Relaxed structures: amorphous Ta62Hf20Ti18 oxide

A learned potential made each cell by melting and quenching, and DFT then relaxed it at 0 K.

A cell of the glass, with its volume free (Hf6O67Ta18Ti5), relaxed in r2SCAN+rVV10:
96
Lattice="10.8014 0 0 0 10.8014 0 0 0 10.8014" pbc="T T T"
O 9.876 9.813 0.261
Hf 5.158 1.48 0.358
O 5.005 5.801 0.356
Hf 8.498 8.287 0.365
O 8.962 3.627 0.543
Ta 2.807 9.137 0.476
O 6.163 3.226 0.632
O 6.433 8.525 0.634
Ti 8.872 5.469 0.723
O 3.261 1.972 1.026
O 1.987 5.51 1.07
Ta 9.683 2.092 1.215
O 7.564 6.55 1.406
O 1.318 8.443 1.496
O 8.104 1.076 1.556
O 4.249 8.466 1.723
O 0.417 0.677 1.927
O 0.591 2.99 1.885
Ta 5.601 6.963 1.974
Ti 0.069 9.619 1.962
O 10.143 5.431 2.084
O 9.013 8.831 2.249
O 5.576 0.471 2.328
O 2.883 10.547 2.306
Ta 2.148 1.695 2.442
Ta 1.06 4.811 2.494
O 4.012 6.261 2.844
O 8.836 2.773 3.08
O 2.632 3.599 3.054
Ta 4.482 9.815 3.244
Ta 7.182 1.605 3.264
O 5.705 2.856 3.334
O 5.976 8.443 3.415
O 6.371 5.969 3.513
O 10.77 9.476 3.76
O 1.412 6.079 3.971
O 7.695 10.699 4.009
O 3.185 8.5 4.126
Ta 8.908 9.246 4.13
O 3.069 1.583 4.202
Ti 4.203 3.25 4.303
O 0.072 4.063 4.324
Ta 3.274 6.672 4.549
O 8.503 7.479 4.607
O 10.303 1.295 4.7
Ta 9.344 2.963 5.047
O 4.687 10.417 5.034
O 7.589 2.284 5.1
O 3.964 4.843 5.07
Ta 6.686 6.95 5.084
Ta 0.412 5.436 5.71
O 4.824 7.295 5.676
O 9.636 9.701 5.89
O 4.77 2.476 5.971
O 1.66 0.194 6.062
O 9.299 4.717 6.122
Ti 3.37 1.032 6.205
O 2.139 6.392 6.224
O 6.979 5.616 6.285
Ta 10.648 0.545 6.442
O 10.602 7.138 6.383
O 6.964 8.679 6.354
Hf 4.794 9.132 6.713
O 9.925 2.345 6.826
O 0.948 4.236 7.023
O 2.893 8.652 7.245
O 4.279 0.159 7.446
O 2.851 2.484 7.423
Ta 1.338 7.709 7.545
Hf 8.727 8.774 7.519
Ti 4.408 3.257 7.732
Ta 8.118 5.043 7.86
O 8.557 6.822 8.008
O 9.337 10.796 7.967
O 6.497 3.924 8.138
O 0.796 1.223 8.155
O 0.033 8.898 8.315
Ta 0.411 3.116 8.534
O 5.345 8.596 8.533
O 9.603 4.122 8.702
O 4.184 4.905 8.797
O 1.372 6.437 8.85
O 4.778 2.582 9.43
O 7.881 9.058 9.363
Hf 10.738 10.692 9.485
O 1.604 3.903 9.683
O 7.492 5.305 9.865
Ta 5.996 9.596 9.927
O 6.558 0.567 10.008
Ta 5.822 4.397 10.019
Hf 2.742 5.667 10.054
O 10.363 1.792 10.233
O 3.124 7.683 10.211
O 1.734 10.255 10.225
O 9.66 6.804 10.634
O 4.353 10.34 10.695

A cell of the glass, with its volume free (Hf6O72Ta20Ti5), relaxed in r2SCAN+rVV10:
103
Lattice="11.1026 0 0 0 11.1026 0 0 0 11.1026" pbc="T T T"
O 2.311 9.471 0.203
Ti 5.497 6.017 0.321
O 5.795 10.517 0.292
Hf 3.791 0.126 0.404
O 0.945 2.654 0.388
O 6.975 8.221 0.601
Hf 2.543 6.944 0.766
O 2.051 5.008 0.986
O 0.13 10.504 0.996
Ta 8.233 4.359 1.2
O 7.102 2.878 1.31
O 0.682 7.722 1.313
Ta 6.763 0.898 1.419
O 9.256 8.305 1.412
O 9.974 3.707 1.489
O 6.851 5.778 1.543
O 4.295 6.188 1.816
Ta 0.785 3.945 1.882
O 4.928 1.239 1.963
O 2.361 0.504 2.073
O 4.018 9.815 2.096
Hf 1.622 9.678 2.15
O 8.99 6.03 2.296
Ti 7.654 7.528 2.273
O 8.485 1.157 2.471
Ta 10.535 7.23 2.695
O 2.681 7.865 2.709
O 6.801 10.555 2.747
O 0.282 5.532 2.775
O 6.038 7.98 3.055
O 0.023 9.217 3.321
O 1.464 2.979 3.361
Hf 3.263 1.679 3.488
Ta 4.237 7.059 3.549
Ta 5.155 9.981 3.52
O 4.227 3.344 3.839
O 8.783 8.119 3.807
O 8.111 3.466 3.947
Ta 8.634 1.485 4.266
O 5.995 5.481 4.303
O 4.327 0.275 4.434
O 3.138 5.795 4.357
O 11.035 7.185 4.645
O 4.373 8.642 4.668
O 10.368 2.04 4.897
Ta 9.998 9.167 4.941
O 9.094 10.783 4.926
O 6.995 1.306 5.12
Ta 7.356 4.563 5.249
O 2.255 1.59 5.32
Ta 4.223 4.512 5.318
O 8.728 5.843 5.44
Ti 0.739 2.85 5.456
O 0.185 4.571 5.59
O 0.578 9.921 5.767
Ti 10.419 6.072 6.035
O 5.819 3.574 6.063
O 2.896 3.762 6.345
O 4.729 6.246 6.31
O 10.037 8.223 6.646
O 8.189 3.233 6.754
O 2.868 8.647 6.876
O 5.518 10.869 6.946
Hf 6.458 1.698 7.001
Ti 2.746 1.924 7.126
Ta 1.011 8.666 7.075
O 0.827 6.686 7.347
O 0.918 2.391 7.378
O 2.73 0.129 7.602
O 7.111 5.472 7.56
O 4.569 2.088 7.703
Ta 4.117 9.944 7.67
O 7.973 0.623 7.915
O 9.787 5.291 7.901
Ta 5.472 6.33 8.004
O 5.113 8.26 8.269
Ta 8.37 4.137 8.474
O 4.386 4.993 8.631
O 6.602 3.027 8.827
O 0.85 9.214 8.821
O 2.763 2.908 9.092
Ta 0.277 6.106 9.12
O 9.371 2.629 9.194
Ta 8.98 0.746 9.422
O 11.021 0.86 9.362
O 7.346 9.214 9.365
Ta 4.756 3.168 9.452
Ta 1.021 2.49 9.643
O 0.437 4.316 9.58
O 4.264 10.144 9.585
O 6.321 6.725 9.845
O 1.751 6.76 9.993
O 9.99 7.033 9.959
O 9.783 10.073 9.994
Ta 5.719 8.848 10.229
O 2.102 0.712 10.324
Ta 0.769 10.423 10.384
O 8.266 4.674 10.453
O 4.65 1.708 10.573
Hf 8.776 8.45 10.579
O 7.875 0.825 10.895
O 4.314 7.594 10.941
O 5.075 4.361 10.965

A cell of the glass, with its volume free (Hf6O67Ta18Ti5), relaxed in r2SCAN+rVV10:
96
Lattice="10.8898 0 0 0 10.8898 0 0 0 10.8898" pbc="T T T"
O 2.905 2.213 0.205
O 9.434 2.871 0.409
O 6.715 9.673 0.417
O 10.542 10.545 0.613
O 7.148 4.156 0.725
Ta 8.613 10.382 0.711
O 4.092 10.534 0.944
Ta 8.919 4.752 0.996
Ta 5.178 8.91 1.041
O 0.016 5.47 1.135
O 5.548 1.986 1.171
O 4.974 6.771 1.209
O 0.585 8.121 1.201
O 8.212 6.506 1.476
O 8.023 0.983 1.75
Ta 3.618 1.519 1.817
Hf 2.024 9.582 1.766
O 8.67 9.125 2.167
O 3.606 8.586 2.334
O 2.153 0.523 2.481
Hf 0.742 6.683 2.634
O 6.167 8.407 2.726
Ti 6.766 1.754 2.81
O 9.132 4.127 2.778
O 3.289 3.038 2.876
O 2.727 6.194 2.947
Ta 8.066 7.556 3.06
O 6.553 3.496 3.237
Hf 4.631 7.055 3.309
O 5.051 1.024 3.4
O 9.786 6.63 3.549
O 0.768 4.791 3.717
O 1.333 8.462 3.722
O 6.785 6.286 3.975
Hf 2.735 4.458 4.102
O 7.472 1.08 4.448
Ta 9.91 4.569 4.452
O 4.537 5.354 4.483
O 8.438 8.672 4.759
Ta 6.252 4.478 4.862
O 3.894 8.389 4.907
O 8.118 3.846 5.25
Ti 5.413 1.126 5.262
O 10.41 2.91 5.287
O 6.133 10.101 5.312
O 5.312 2.953 5.504
Ta 1.888 8.409 5.575
Ta 8.029 10.258 5.574
O 9.659 0.489 5.866
O 10.05 5.721 5.933
O 2.232 6.535 5.865
O 1.358 10.309 5.864
O 2.588 3.949 5.971
O 4.153 0.281 6.141
Ti 4.739 9.297 6.306
Ta 8.919 2.455 6.417
O 0.245 8.092 6.581
O 6.458 5.16 6.718
O 5.884 7.929 6.843
O 7.155 1.429 6.919
Ta 0.302 0.276 7.147
Ti 2.614 5.235 7.238
O 3.044 8.894 7.274
Ti 10.427 6.668 7.405
O 7.906 9.903 7.395
O 1.32 1.734 7.565
O 9.242 3.84 7.599
Ta 6.845 6.641 7.762
O 8.667 7.024 7.822
O 0.937 5.387 7.993
O 9.71 1.502 8.101
O 5.335 10.012 8.326
O 3.164 3.7 8.449
O 3.8 6.234 8.356
Ta 6.795 0.351 8.524
O 0.353 10.018 8.624
O 3.089 0.637 8.977
Hf 3.402 9.655 9.085
Ta 2.302 2.333 9.209
O 5.569 1.599 9.3
O 7.566 3.089 9.345
Ta 9.458 2.988 9.435
O 0.19 7.242 9.411
O 6.258 6.397 9.484
O 0.646 3.283 9.696
O 8.052 0.448 9.901
O 9.518 4.965 9.943
Hf 0.73 5.395 10.113
Ta 4.342 6.217 10.218
O 4.425 8.275 10.226
O 9.07 8.882 10.296
Ta 0.023 8.96 10.271
O 4.757 4.349 10.371
Ta 6.037 3.034 10.531
O 2.017 9.468 10.594
O 2.536 5.931 10.751

A cell of the glass, with its volume free (Hf6O67Ta18Ti5), relaxed in r2SCAN+rVV10:
96
Lattice="10.6171 0 0 0 10.6171 0 0 0 10.6171" pbc="T T T"
O 2.239 10.432 0.1
O 6.318 3.34 0.228
O 9.281 6.386 0.185
Hf 2.828 6.336 0.257
Ta 4.519 2.786 0.438
Ta 9.167 0.416 0.646
O 2.552 2.344 0.671
O 4.756 9.135 0.656
Ta 7.986 3.815 1.243
O 1.402 5.194 1.172
O 2.236 7.837 1.334
O 10.074 3.721 1.443
Ta 3.675 10.589 1.359
O 8.167 1.862 1.539
O 6.624 5.494 1.55
O 8.206 9.74 1.64
Ta 8.051 6.938 1.683
O 10.572 0.075 1.902
O 4.167 3.853 2.038
O 4.621 1.475 2.235
O 8.79 5.314 2.507
O 4.007 6.304 2.509
O 6.775 7.925 2.746
O 2.336 0.566 2.752
O 9.363 7.751 2.791
O 6.877 3.462 2.907
Ta 0.405 4.768 2.855
O 3.893 9.268 2.939
Ta 5.402 4.976 3.076
Ta 2.863 7.787 3.165
O 1.901 3.845 3.366
Ti 7.847 9.24 3.401
Hf 3.238 2.381 3.539
O 0.884 6.529 3.537
Ta 0.531 0.123 3.658
Ti 7.578 1.835 3.701
O 6.925 0.187 3.753
O 1.28 8.959 3.925
O 9.437 1.583 4.026
O 9.576 9.69 4.249
O 4.768 3.663 4.454
O 10.159 4.074 4.491
O 6.004 6.067 4.489
O 1.407 1.673 4.558
Ta 10.282 7.766 4.614
O 3.309 7.368 5.011
O 8.255 7.823 5.036
O 6.965 2.482 5.282
O 3.645 1.802 5.539
Ta 10.314 2.544 5.531
O 10.334 6.329 5.882
O 5.745 8.789 5.93
O 0.176 0.503 6.05
Ta 6.821 6.973 5.99
Ta 5.305 2.7 6.231
O 2.991 9.938 6.25
O 0.247 8.571 6.389
O 7.713 5.466 6.548
Ta 2.097 0.916 6.624
O 1.3 2.868 6.597
Ta 3.806 8.19 6.653
O 8.171 10.41 6.913
O 5.552 0.977 7.032
O 9.224 2.72 7.017
O 4.088 4.024 7.125
O 5.052 6.562 7.061
O 1.722 5.31 7.194
Ta 6.427 9.973 7.455
Ta 0.574 6.857 7.551
O 2.322 7.733 7.669
Hf 9.934 9.918 7.691
O 6.321 3.47 7.788
Ti 2.332 3.813 7.839
O 7.327 7.933 7.798
Hf 8.226 4.124 8.028
O 2.882 1.8 8.215
O 4.714 8.969 8.243
O 1.04 0.256 8.273
O 9.747 5.537 8.402
Hf 5.193 5.195 8.554
O 9.929 8.014 8.587
O 7.109 5.608 9.074
Ti 8.345 7.045 9.173
O 1.161 3.451 9.266
O 6.597 10.043 9.321
O 1.341 6.291 9.539
O 9.188 10.265 9.582
O 3.826 4.222 9.778
O 4.575 6.755 9.826
Ta 1.652 1.438 9.866
Ti 5.605 8.533 9.892
O 8.737 3.76 10.003
Hf 0.016 4.806 10.27
O 4.599 1.015 10.463
O 10.536 1.594 10.477
O 7.27 7.758 10.564
